Relaxed point defects in CaSnO3 (R-3)

Each is one defect in a periodic cell, named by the atoms that it adds and removes. Nearby atoms may have rearranged, and its site needn't be the most stable one. Unless it was free, the lattice is the bulk crystal's, which may come from another functional.

One interstitial O atom (Ca12O37Sn12, charge -2), loosely relaxed in r2SCAN:
61
Lattice="2.7512 7.9419 -5.1002 8.2535 1.5884 5.1002 8.2535 -1.5884 -5.1002" pbc="T T T"
Ca 10.969 6.382 -8.098
Ca 10.957 3.192 -7.198
O 10.015 5.044 -6.25
O 7.094 6.097 -6.293
O 12.637 6.139 -6.278
O 9.894 1.461 -6.167
O 7.614 3.08 -6.216
Sn 13.752 4.727 -5.239
Sn 8.259 4.779 -5.201
O 5.004 4.162 -5.066
Sn 5.456 6.247 -4.965
Sn 8.258 1.59 -4.871
Sn 16.497 6.318 -4.876
Sn 11.04 6.356 -4.939
O 11.767 8.064 -4.117
O 9.383 0.187 -3.88
O 6.465 1.318 -3.916
O 11.996 1.297 -3.893
O 14.448 3.223 -3.92
O 8.941 3.272 -3.877
O 12.13 4.918 -3.935
O 9.328 6.123 -3.909
O 14.696 6.075 -3.905
O 3.649 6.162 -3.935
O 6.11 8.001 -3.939
O 17.133 8.032 -3.909
O 6.865 5.222 -3.716
Ca 5.464 3.293 -3.093
Ca 13.794 7.987 -3.077
Ca 11.057 3.16 -2.972
Ca 8.168 7.855 -2.98
Ca 5.457 0.016 -2.102
Ca 10.987 -0.025 -2.099
Ca 8.329 4.785 -2.019
Ca 13.684 4.954 -1.964
O 12.324 7.195 -1.625
O 7.565 -0.097 -1.222
O 2.189 -0.006 -1.203
O 10.054 1.873 -1.193
O 7.137 3.028 -1.175
O 12.653 2.989 -1.169
O 10.444 4.66 -1.158
O 13.04 -0.106 -1.128
O 15.614 1.759 -1.117
O 4.562 1.859 -1.144
O 4.798 4.658 -1.13
O 7.257 6.59 -1.112
O 9.76 7.701 -1.136
Sn 2.769 1.59 -0.156
Sn 8.24 1.587 -0.237
Sn 13.781 1.578 -0.205
Sn 11.122 6.332 -0.175
Sn 5.519 3.146 0.187
Sn 10.998 3.173 0.221
O 6.606 1.665 1.13
O 9.169 2.868 1.139
O 12.164 1.786 1.158
O 9.355 6.505 1.192
O 11.372 4.757 1.409
Ca 8.28 4.712 2.168
Ca 8.347 1.328 3

One interstitial O atom (Ca12O37Sn12, charge -1, atomic moments summing to 0.9 μB), loosely relaxed in r2SCAN:
61
Lattice="2.7512 7.9419 -5.1002 8.2535 1.5884 5.1002 8.2535 -1.5884 -5.1002" pbc="T T T"
Ca 10.975 6.363 -8.079
Ca 10.964 3.175 -7.169
O 10.027 5.046 -6.253
O 12.647 6.162 -6.278
O 9.876 1.403 -6.22
O 7.622 3.087 -6.234
O 7.111 6.157 -6.232
Sn 13.764 4.733 -5.285
Sn 8.271 4.774 -5.217
Sn 8.256 1.586 -4.888
Sn 11.045 6.345 -4.913
Sn 16.498 6.349 -4.87
Sn 5.544 6.321 -4.826
O 12.127 4.86 -3.992
O 3.679 6.146 -3.954
O 11.729 8.05 -4.008
O 9.376 0.169 -3.902
O 6.459 1.344 -3.927
O 11.971 1.324 -3.927
O 14.444 3.236 -3.948
O 8.942 3.258 -3.899
O 9.311 6.096 -3.898
O 14.693 6.085 -3.919
O 6.17 8.05 -3.895
O 17.137 8.053 -3.898
O 6.839 5.14 -3.707
Ca 5.463 3.292 -3.134
Ca 11.028 3.167 -2.958
Ca 8.242 7.885 -2.952
Ca 13.802 7.982 -3.021
Ca 5.498 0.03 -2.092
Ca 10.998 0 -2.093
Ca 13.719 4.848 -2.074
Ca 8.299 4.752 -2.016
O 12.278 6.822 -1.765
O 7.586 -0.104 -1.178
O 4.526 1.852 -1.162
O 10.044 1.858 -1.152
O 7.12 2.983 -1.178
O 4.837 4.656 -1.187
O 2.122 -0.127 -1.115
O 13.057 -0.092 -1.125
O 15.573 1.802 -1.134
O 12.63 3.003 -1.148
O 10.37 4.648 -1.116
O 7.297 6.607 -1.12
O 9.819 7.767 -1.108
Sn 2.753 1.576 -0.162
Sn 8.24 1.577 -0.196
Sn 13.761 1.594 -0.185
O 13.297 5.924 -0.16
Sn 11.045 6.334 -0.157
Sn 5.502 3.153 0.168
Sn 10.986 3.172 0.233
O 6.604 1.707 1.155
O 12.149 1.792 1.187
O 9.178 2.874 1.182
O 9.362 6.534 1.205
O 11.459 4.807 1.345
Ca 8.264 4.746 2.142
Ca 8.289 1.48 3.013
